Relaxed structures: P-3m1 MgI2(0001) on P21/m ZrS3(001)

5 cells of MgI2(0001) on 4 of ZrS3(001), with [1-100] along [010]; the film is strained by +1.1% and −1.0% in the plane and +0.2% along its normal. The learned potential PET-MAD placed the film on the substrate, for up to three pairs of terminations. DFT then relaxed up to 6 Å on each side of the interface, with the rest of the substrate held and the rest of the film rigid, and the same atoms of each slab alone.

The interface (30 I, 15 Mg, 72 S and 24 Zr atoms), relaxed in r2SCAN+rVV10:
141
Lattice="-7.2734 0 0 -3.6367 -10.2858 0 0 0 57.6" pbc="T T F"
S -10.007 -8.307 6.702
S -6.37 -8.307 6.702
S -6.364 -5.229 6.695
S -2.727 -5.229 6.695
S -6.37 -3.164 6.702
S -2.734 -3.164 6.702
S -6.364 -0.086 6.695
S -2.727 -0.086 6.695
Zr -8.184 -9.339 8.271
Zr -4.548 -9.339 8.271
Zr -8.184 -4.196 8.271
Zr -4.548 -4.196 8.271
S -8.183 -6.767 9.183
S -4.546 -6.767 9.183
S -4.546 -1.624 9.183
S -0.909 -1.624 9.183
S -10.002 -9.344 10.135
S -6.365 -9.344 10.135
S -6.365 -4.201 10.135
S -2.728 -4.201 10.135
Zr -6.364 -6.771 11.046
Zr -2.728 -6.771 11.046
Zr -6.364 -1.628 11.046
Zr -2.728 -1.628 11.046
S -8.183 -7.812 12.606
S -4.546 -7.812 12.606
S -8.183 -5.748 12.626
S -4.546 -5.748 12.626
S -8.183 -2.669 12.606
S -4.546 -2.669 12.606
S -4.546 -0.605 12.626
S -0.909 -0.605 12.626
S -10.001 -9.2 15.646
S -6.364 -9.2 15.646
S -6.364 -4.057 15.646
S -2.728 -4.057 15.646
S -6.364 -7.137 15.666
S -2.728 -7.137 15.666
S -6.364 -1.994 15.666
S -2.728 -1.994 15.666
Zr -8.183 -8.178 17.226
Zr -4.546 -8.178 17.226
Zr -8.183 -3.035 17.226
Zr -4.546 -3.035 17.226
S -8.183 -5.605 18.122
S -4.546 -5.605 18.122
S -4.546 -0.462 18.122
S -0.909 -0.462 18.122
S -10.001 -8.178 19.095
S -6.364 -8.178 19.095
S -6.364 -3.035 19.095
S -2.728 -3.035 19.095
Zr -6.364 -5.605 19.992
Zr -2.728 -5.605 19.992
Zr -6.364 -0.462 19.992
Zr -2.728 -0.462 19.992
S -8.183 -9.726 21.572
S -4.546 -9.726 21.572
S -8.183 -6.646 21.552
S -4.546 -6.646 21.552
S -8.183 -4.583 21.572
S -4.546 -4.583 21.572
S -4.546 -1.503 21.552
S -0.909 -1.503 21.552
S -10.001 -8.034 24.592
S -6.364 -8.034 24.592
S -6.364 -5.971 24.612
S -2.728 -5.971 24.612
S -6.364 -2.892 24.592
S -2.728 -2.892 24.592
S -6.364 -0.828 24.612
S -2.728 -0.828 24.612
Zr -8.183 -7.012 26.172
Zr -4.546 -7.012 26.172
Zr -4.546 -1.869 26.172
Zr -0.909 -1.869 26.172
S -8.184 -9.582 27.069
S -4.545 -9.583 27.069
S -8.181 -4.44 27.071
S -4.548 -4.44 27.071
S -6.364 -7.013 28.043
S -2.728 -7.01 28.042
S -6.365 -1.869 28.043
S -2.728 -1.87 28.042
Zr -10.002 -9.577 28.941
Zr -6.365 -9.589 28.939
Zr -6.365 -4.443 28.945
Zr -2.729 -4.437 28.94
S -8.171 -8.549 30.51
S -4.56 -8.546 30.507
S -8.194 -5.476 30.51
S -4.537 -5.476 30.511
S -8.183 -3.406 30.512
S -4.549 -3.406 30.512
S -4.555 -0.334 30.507
S -0.902 -0.331 30.51
I -6.388 -10.278 33.877
I -10.022 -8.226 33.878
I -6.385 -6.18 33.87
I -2.753 -4.118 33.877
I -6.389 -2.05 33.855
Mg -7.606 -8.226 35.548
Mg -3.97 -6.173 35.544
Mg -7.601 -4.112 35.527
Mg -3.975 -2.054 35.531
Mg -0.332 0.001 35.539
I -5.184 -8.226 37.213
I -8.818 -6.166 37.207
I -5.188 -4.109 37.2
I -1.549 -2.059 37.198
I -5.187 -0.002 37.207
I -3.942 -10.273 40.763
I -7.579 -8.216 40.763
I -3.942 -6.159 40.763
I -7.579 -4.102 40.763
I -3.942 -2.045 40.763
Mg -8.79 -10.273 42.43
Mg -5.154 -8.216 42.43
Mg -8.79 -6.158 42.43
Mg -5.154 -4.101 42.43
Mg -1.517 -2.044 42.43
I -6.366 -10.272 44.095
I -10.003 -8.215 44.095
I -6.366 -6.158 44.095
I -2.73 -4.101 44.095
I -6.366 -2.044 44.095
I -3.961 -10.279 47.615
I -7.597 -8.222 47.615
I -3.961 -6.165 47.615
I -7.597 -4.107 47.615
I -3.961 -2.05 47.615
Mg -8.81 -10.279 49.276
Mg -5.174 -8.222 49.276
Mg -8.81 -6.165 49.276
Mg -5.174 -4.108 49.276
Mg -1.537 -2.05 49.276
I -6.385 -10.277 50.928
I -10.022 -8.22 50.928
I -6.385 -6.163 50.928
I -2.748 -4.106 50.928
I -6.385 -2.049 50.928

The strained slab of P-3m1 MgI2(0001) alone (30 I and 15 Mg atoms), relaxed in r2SCAN+rVV10:
45
Lattice="-7.2734 0 0 -3.6367 -10.2858 0 0 0 30.24" pbc="T T F"
I -6.422 -10.264 6.609
I -10.059 -8.207 6.61
I -6.423 -6.149 6.61
I -2.785 -4.091 6.61
I -6.424 -2.035 6.609
Mg -3.998 -10.261 8.268
Mg -7.633 -8.205 8.268
Mg -3.997 -6.146 8.268
Mg -7.634 -4.088 8.268
Mg -3.999 -2.032 8.267
I -8.85 -10.263 9.929
I -5.211 -8.204 9.929
I -8.847 -6.149 9.928
I -5.212 -4.091 9.928
I -1.577 -2.035 9.928
I -3.961 -10.258 13.466
I -7.598 -8.201 13.466
I -3.961 -6.144 13.466
I -7.598 -4.087 13.466
I -3.961 -2.03 13.466
Mg -8.81 -10.257 15.134
Mg -5.173 -8.2 15.134
Mg -8.81 -6.143 15.134
Mg -5.173 -4.086 15.134
Mg -1.536 -2.029 15.134
I -6.386 -10.257 16.799
I -10.022 -8.2 16.799
I -6.386 -6.143 16.799
I -2.749 -4.086 16.799
I -6.386 -2.029 16.799
I -3.98 -10.264 20.319
I -7.617 -8.207 20.319
I -3.98 -6.149 20.319
I -7.617 -4.092 20.319
I -3.98 -2.035 20.319
Mg -8.829 -10.264 21.979
Mg -5.193 -8.207 21.979
Mg -8.829 -6.149 21.979
Mg -5.193 -4.092 21.979
Mg -1.556 -2.035 21.979
I -6.404 -10.262 23.631
I -10.041 -8.205 23.631
I -6.404 -6.148 23.631
I -2.768 -4.091 23.631
I -6.404 -2.034 23.631
